Relaxed surfaces of Zn2LiInO4 (I-4)

Miller indices refer to the conventional cell with roughly a = 4.6 Å, c = 9.2 Å. A slab's termination, or an adsorbate's site, needn't be the most stable one. Unless it was free, the lattice is the bulk crystal's, which may come from another functional.

A (102) slab (7 In, 7 Li, 28 O and 14 Zn atoms), relaxed in r2SCAN+rVV10 with the first 24 atoms held:
56
Lattice="4.6361 0 0 0 12.9547 0 0 0 24.1643" pbc="T T F"
O 3.516 4.704 10.408
O 3.433 1.514 10.465
Li 0 3.08 10.465
Zn 0 6.318 10.465
O 3.521 7.936 10.519
Zn 0 9.557 10.465
O 3.438 11.119 10.469
In 0 12.796 10.465
O 1.198 9.522 12.027
Zn 2.318 1.42 12.084
O 1.12 2.982 12.088
In 2.318 4.659 12.084
O 1.115 6.332 12.084
Li 2.318 7.898 12.084
Zn 2.318 11.136 12.084
O 1.203 12.754 12.138
O 3.516 1.386 13.645
Zn 0 3 13.703
Zn 0 6.239 13.703
O 3.438 7.801 13.706
In 0 9.477 13.703
O 3.433 11.151 13.702
Li 0 12.716 13.703
O 3.521 4.618 13.757
O 3.532 1.493 7.245
O 3.44 4.897 7.206
O 3.451 11.257 7.2
Li 4.515 6.42 7.32
O 3.644 7.998 7.274
Zn 4.407 12.77 7.419
In 4.469 3.246 7.45
Zn 4.367 9.697 7.45
Li 2.268 11.226 8.714
Zn 2.323 1.482 8.834
Zn 2.34 4.827 8.817
O 1.115 6.31 8.844
In 2.312 8.004 8.802
O 1.12 9.685 8.847
O 1.18 12.884 8.759
O 1.279 3.139 8.867
In 2.305 1.288 15.323
O 1.171 3.014 15.317
O 1.235 6.192 15.283
O 1.139 12.585 15.308
Li 2.303 4.577 15.358
Zn 2.325 7.87 15.36
O 1.165 9.414 15.391
Zn 2.336 10.985 15.423
Zn 4.445 2.977 16.68
In 4.438 6.21 16.747
Zn 4.417 12.493 16.675
O 3.673 1.287 16.883
O 3.464 7.903 16.936
Li 4.492 9.461 16.895
O 3.49 10.965 16.921
O 3.465 4.501 16.996

A (100) slab (5 In, 5 Li, 20 O and 10 Zn atoms), relaxed in r2SCAN+rVV10:
40
Lattice="4.6361 0 0 0 9.0471 0 0 0 26.0175" pbc="T T F"
O 1.135 1.065 7.185
O 2.798 6.864 7.537
In 2.235 8.752 8.106
Zn 0.267 2.11 8.4
Zn 2.129 5.333 8.415
Li 4.321 6.837 8.681
O 1.095 3.797 9.057
O 3.494 1.097 9.341
O 1.054 7.812 9.655
O 3.373 5.705 9.869
Li 2.43 2.196 10.518
Zn 4.587 0.05 10.608
In 0.053 4.465 10.747
Zn 2.245 6.895 10.93
O 1.103 1.297 11.68
O 3.422 3.247 11.842
O 3.498 8.054 11.888
O 1.171 5.639 12.008
In 2.318 0.258 13.009
Zn 0 2.242 13.009
Zn 2.318 4.423 13.009
Li 0 6.859 13.009
O 3.465 5.639 14.01
O 1.138 8.054 14.129
O 1.214 3.247 14.176
O 3.533 1.297 14.338
Zn 2.391 6.895 15.087
In 4.583 4.465 15.27
Zn 0.049 0.05 15.409
Li 2.206 2.196 15.5
O 1.263 5.705 16.149
O 3.582 7.812 16.362
O 1.142 1.097 16.676
O 3.541 3.797 16.961
Li 0.315 6.837 17.336
Zn 4.37 2.11 17.617
Zn 2.507 5.333 17.603
In 2.401 8.752 17.911
O 1.838 6.864 18.481
O 3.501 1.065 18.832

A (102) slab (11 In, 11 Li, 44 O and 22 Zn atoms), relaxed in r2SCAN+rVV10 with the first 26 atoms held:
88
Lattice="4.6361 0 0 0 12.9547 0 0 0 30.6397" pbc="T T F"
O 1.203 12.754 12.138
O 3.516 1.386 13.645
Zn 0 3 13.703
Zn 0 6.239 13.703
O 3.438 7.801 13.706
In 0 9.477 13.703
O 3.433 11.151 13.702
Li 0 12.716 13.703
O 3.521 4.618 13.757
In 2.318 1.341 15.322
O 1.115 3.014 15.321
Li 2.318 4.58 15.322
O 1.198 6.204 15.264
Zn 2.318 7.818 15.322
Zn 2.318 11.057 15.322
O 1.12 12.619 15.325
O 1.203 9.436 15.375
Zn 0 2.92 16.94
O 3.438 4.482 16.944
In 0 6.159 16.94
O 3.433 7.832 16.94
Li 0 9.398 16.94
O 3.516 11.022 16.883
Zn 0 12.636 16.94
O 3.521 1.3 16.994
O 1.198 2.886 18.502
O 3.42 4.888 7.219
O 3.432 11.259 7.197
O 3.52 1.491 7.258
Li 4.494 6.406 7.311
O 3.634 7.996 7.259
Zn 4.347 9.7 7.443
Zn 4.392 12.769 7.433
In 4.452 3.243 7.499
Li 2.245 11.223 8.704
Zn 2.312 1.471 8.845
Zn 2.326 4.823 8.834
O 1.093 6.305 8.837
In 2.281 7.998 8.764
O 1.091 9.678 8.849
O 1.166 12.872 8.772
O 1.276 3.131 8.896
O 3.534 4.688 10.401
O 3.414 11.116 10.448
O 3.449 1.512 10.456
Li 0.022 3.074 10.531
Zn 4.609 6.356 10.456
O 3.459 7.932 10.506
Zn 4.602 9.527 10.461
In 4.63 12.766 10.485
O 1.177 9.525 12.02
Zn 2.326 1.417 12.081
O 1.139 2.984 12.098
In 2.325 4.674 12.077
O 1.101 6.328 12.073
Li 2.301 7.901 12.068
Zn 2.316 11.122 12.075
Li 2.322 1.271 18.567
Zn 2.319 4.5 18.574
O 1.202 6.124 18.609
Zn 2.321 7.736 18.552
O 1.139 9.313 18.558
In 2.347 10.983 18.577
O 1.134 12.647 18.551
Li 4.625 6.058 20.146
O 3.523 7.712 20.111
Zn 0.014 9.31 20.15
O 3.441 1.155 20.189
In 4.615 2.863 20.178
O 3.396 4.516 20.202
Zn 0.031 12.584 20.156
O 3.556 10.946 20.258
Zn 2.321 1.236 21.841
O 1.127 5.947 21.77
In 2.302 7.603 21.78
O 1.173 9.33 21.781
Li 2.308 10.891 21.835
O 1.244 12.513 21.754
O 1.15 2.775 21.861
Zn 2.311 4.349 21.93
Zn 4.41 5.858 23.142
Zn 4.444 9.291 23.139
In 4.434 12.521 23.204
O 3.664 7.604 23.345
O 3.463 1.261 23.41
Li 4.484 2.819 23.374
O 3.488 4.328 23.406
O 3.466 10.813 23.472
